Relaxed point defects in BaKFe2O6 (R-3m)

Each is one defect in a periodic cell, named by the atoms that it adds and removes. Nearby atoms may have rearranged, and its site needn't be the most stable one. Unless it was free, the lattice is the bulk crystal's, which may come from another functional.

One O vacancy (Ba8Fe16K8O47, net moment 32 μB), relaxed in r2SCAN+U:
79
Lattice="-5.6534 -3.264 9.1423 0 6.528 9.1423 -5.6534 3.264 -9.1423" pbc="T T T"
K -5.667 3.157 -5.553
O -7.255 2.326 -3.388
O -4.034 2.33 -3.37
O -5.638 5.114 -3.355
Fe -8.465 1.623 -2.076
Fe -2.817 1.626 -2.059
Fe -5.663 6.533 -2.034
Ba -5.644 3.258 -1.328
O -9.815 0.836 -1.119
O -7.11 0.841 -1.104
O -4.174 0.838 -1.092
O -1.448 0.84 -1.095
O -8.458 3.186 -1.119
O -2.817 3.182 -1.097
O -6.988 5.724 -1.052
O -4.265 5.727 -1.084
O -5.625 8.086 -1.052
Fe -8.471 4.89 -0.001
Fe -2.847 4.908 -0.001
O -5.656 1.686 1.097
O -7.029 4.037 1.111
O -4.324 4.039 1.099
Ba -8.43 1.603 1.252
Ba -2.827 1.631 1.324
Ba -5.649 6.526 1.334
Fe -5.663 3.259 2.062
O -0.943 2.409 3.343
O -8.495 -0.202 3.396
O -2.825 -0.228 3.379
O -4.445 2.548 3.375
O -6.899 2.562 3.396
O -5.646 4.66 3.379
O -7.264 7.458 3.371
O -4.032 7.456 3.379
K -5.657 0.002 3.568
K -2.839 4.903 3.578
K -8.394 4.962 3.589
Fe -8.472 -1.626 4.573
Fe -5.655 3.254 4.573
Fe -0.027 3.28 4.641
K -2.819 1.625 5.588
K -5.636 6.518 5.588
K -8.434 1.605 5.681
O -7.255 -0.931 5.771
O -4.035 -0.935 5.762
O -5.648 1.853 5.771
O -10.074 3.957 5.787
O -6.861 3.96 5.773
O -4.432 3.956 5.752
O -8.469 6.753 5.754
O -2.815 6.756 5.752
O -1.277 4.001 5.901
Fe -5.643 3.259 7.083
Ba -5.639 -0.009 7.786
Ba -8.471 4.89 7.814
Ba -2.828 4.897 7.836
O -6.99 2.48 8.046
O -4.278 2.466 8.047
O -5.639 4.828 8.051
Fe -11.297 6.524 9.141
Fe -5.637 6.519 9.142
O -5.587 -1.592 10.219
O -4.242 0.739 10.219
O -2.831 3.33 10.248
O -8.486 3.357 10.241
O -7.115 5.687 10.239
O -1.473 5.683 10.248
O -7.137 0.857 10.256
O -9.837 5.701 10.253
O -4.19 5.683 10.252
Ba -5.653 3.264 10.467
Fe -5.677 0.014 11.1
Fe -8.481 4.907 11.204
Fe -2.826 4.896 11.203
O -5.385 1.244 12.486
O -7.256 4.208 12.517
O -4.042 4.193 12.521
Fe -2.827 4.896 13.708
K -5.644 3.261 14.73
